Relaxed structures: Fm-3m CeO2(111) on R-3m YOF(0001)

1 cell of CeO2(111) on 1 of YOF(0001), with [01-1] along [1-210]; the film is strained by −1.2% and −1.2% in the plane and +1.6% along its normal. The learned potential PET-MAD placed the film on the substrate, for up to three pairs of terminations. DFT then relaxed up to 6 Å on each side of the interface, with the rest of the substrate held and the rest of the film rigid, and the same atoms of each slab alone.

The slab of R-3m YOF(0001) alone (6 F, 6 O and 6 Y atoms), relaxed in r2SCAN+rVV10:
18
Lattice="3.786 0 0 -1.893 3.2788 0 0 0 30.72" pbc="T T F"
F 1.896 1.097 6.59
Y 0 2.186 7.652
O 0.002 0 8.223
O 0.001 2.186 9.908
Y 3.785 0.001 10.471
F 1.893 1.093 11.53
F 0 0 12.886
Y 1.893 1.093 13.933
O 0 2.186 14.488
O 1.893 1.093 16.205
Y 0 2.186 16.761
F 0 0 17.807
F 0 2.185 19.177
Y 1.892 3.277 20.225
O 1.893 1.092 20.789
O 1.892 3.277 22.473
Y 1.892 1.091 23.04
F -0.001 2.185 24.103

The strained slab of Fm-3m CeO2(111) alone (6 Ce and 12 O atoms), relaxed in r2SCAN+rVV10:
18
Lattice="3.786 0 0 -1.893 3.2788 0 0 0 30.72" pbc="T T F"
O 1.878 1.092 6.646
Ce -0.015 2.186 7.434
O 1.878 3.278 8.24
O -0.015 2.184 9.78
Ce 1.878 3.277 10.588
O 1.878 1.092 11.391
O 1.877 3.277 12.969
Ce 1.877 1.091 13.77
O -0.016 2.184 14.57
O 1.877 1.091 16.151
Ce -0.016 2.184 16.951
O 1.877 3.277 17.752
O -0.015 2.184 19.322
Ce 1.875 3.276 20.114
O 1.877 1.092 20.929
O 3.771 0 22.477
Ce 1.879 1.093 23.287
O -0.015 2.188 24.074
